Relaxed structures from a DFT study of the etch step (*Si)SiH2(OH) → *Si(OH) + SiH2(g) (SiH2 leaving) on Si(111), with one H on each top Si atom

They can include metastable forms and reference structures, such as a clean host or a free molecule. Learned potentials proposed many of the starting structures, and made any amorphous part.

A slab (H18OSi54), relaxed in r2SCAN+rVV10 with the first 27 atoms held:
73
Lattice="11.531 0 0 -5.7655 9.9861 0 0 0 25" pbc="T T F"
H 1.922 1.11 6
H 5.765 1.11 6
H 9.609 1.11 6
H 0 4.438 6
H 3.844 4.438 6
H 7.687 4.438 6
H -1.922 7.767 6
H 1.922 7.767 6
H 5.766 7.767 6
Si 1.922 1.11 7.496
Si 5.765 1.11 7.496
Si 9.609 1.11 7.496
Si 0 4.438 7.496
Si 3.844 4.438 7.496
Si 7.687 4.438 7.496
Si -1.922 7.767 7.496
Si 1.922 7.767 7.496
Si 5.766 7.767 7.496
Si 0 0 8.28
Si 3.844 0 8.28
Si 7.687 0 8.28
Si -1.922 3.329 8.28
Si 1.922 3.329 8.28
Si 5.766 3.329 8.28
Si -3.844 6.657 8.28
Si 0 6.657 8.28
Si 3.844 6.657 8.28
Si 7.688 0 10.63
Si -1.922 3.329 10.629
Si 1.921 3.328 10.627
Si 5.767 3.329 10.629
Si -3.844 6.657 10.631
Si 0 6.658 10.629
Si 3.844 6.658 10.629
Si -5.765 9.985 10.63
Si -1.921 9.985 10.629
Si 0 2.218 11.414
Si 3.844 2.22 11.409
Si 7.688 2.219 11.418
Si -1.921 5.548 11.418
Si 1.924 5.547 11.411
Si 5.764 5.546 11.418
Si -3.843 8.876 11.418
Si 0.002 8.876 11.417
Si 3.845 8.876 11.418
Si 0.001 2.219 13.765
Si 3.849 2.225 13.759
Si 7.688 2.22 13.77
Si -1.921 5.548 13.77
Si 1.932 5.546 13.762
Si 5.771 5.55 13.772
Si -3.841 8.876 13.771
Si 0.004 8.877 13.768
Si 3.846 8.875 13.77
Si 1.928 1.113 14.521
Si 5.766 1.109 14.529
Si 9.611 1.109 14.529
Si 0.006 4.439 14.522
Si 3.857 4.442 14.548
Si 7.692 4.437 14.536
Si -1.917 7.768 14.531
Si 1.924 7.763 14.53
Si 5.768 7.769 14.537
H 1.928 1.121 16.019
H 5.763 1.107 16.024
H 9.615 1.111 16.025
H 0.011 4.434 16.019
H 7.698 4.438 16.031
H -1.917 7.767 16.027
H 1.921 7.764 16.025
H 5.772 7.774 16.031
O 3.95 4.492 16.208
H 3.275 4.021 16.702

A slab (H18OSi54), relaxed in r2SCAN+rVV10 with the first 27 atoms held:
73
Lattice="11.531 0 0 -5.7655 9.9861 0 0 0 25" pbc="T T F"
H 1.922 1.11 6
H 5.765 1.11 6
H 9.609 1.11 6
H 0 4.438 6
H 3.844 4.438 6
H 7.687 4.438 6
H -1.922 7.767 6
H 1.922 7.767 6
H 5.766 7.767 6
Si 1.922 1.11 7.496
Si 5.765 1.11 7.496
Si 9.609 1.11 7.496
Si 0 4.438 7.496
Si 3.844 4.438 7.496
Si 7.687 4.438 7.496
Si -1.922 7.767 7.496
Si 1.922 7.767 7.496
Si 5.766 7.767 7.496
Si 0 0 8.28
Si 3.844 0 8.28
Si 7.687 0 8.28
Si -1.922 3.329 8.28
Si 1.922 3.329 8.28
Si 5.766 3.329 8.28
Si -3.844 6.657 8.28
Si 0 6.657 8.28
Si 3.844 6.657 8.28
Si 7.688 0 10.63
Si -1.923 3.329 10.63
Si 1.921 3.328 10.627
Si 5.767 3.329 10.629
Si -3.844 6.657 10.631
Si 0 6.658 10.629
Si 3.844 6.658 10.629
Si -5.765 9.985 10.63
Si -1.921 9.985 10.629
Si 0 2.218 11.414
Si 3.844 2.22 11.41
Si 7.688 2.219 11.418
Si -1.921 5.547 11.418
Si 1.924 5.546 11.41
Si 5.764 5.546 11.418
Si -3.843 8.876 11.418
Si 0.001 8.876 11.417
Si 3.844 8.876 11.418
Si 0 2.218 13.765
Si 3.848 2.225 13.761
Si 7.687 2.22 13.77
Si -1.921 5.548 13.771
Si 1.932 5.546 13.76
Si 5.771 5.551 13.772
Si -3.842 8.875 13.77
Si 0.004 8.877 13.768
Si 3.845 8.876 13.77
Si 1.926 1.112 14.521
Si 5.765 1.109 14.53
Si 9.61 1.109 14.53
Si 0.007 4.439 14.521
Si 3.857 4.442 14.547
Si 7.69 4.438 14.536
Si -1.917 7.767 14.531
Si 1.924 7.763 14.529
Si 5.768 7.77 14.536
H 1.926 1.12 16.019
H 5.764 1.106 16.025
H 9.614 1.111 16.025
H 0.012 4.434 16.019
H 7.697 4.437 16.031
H -1.918 7.768 16.027
H 1.92 7.761 16.024
H 5.773 7.774 16.031
O 3.952 4.494 16.207
H 3.247 4.069 16.702
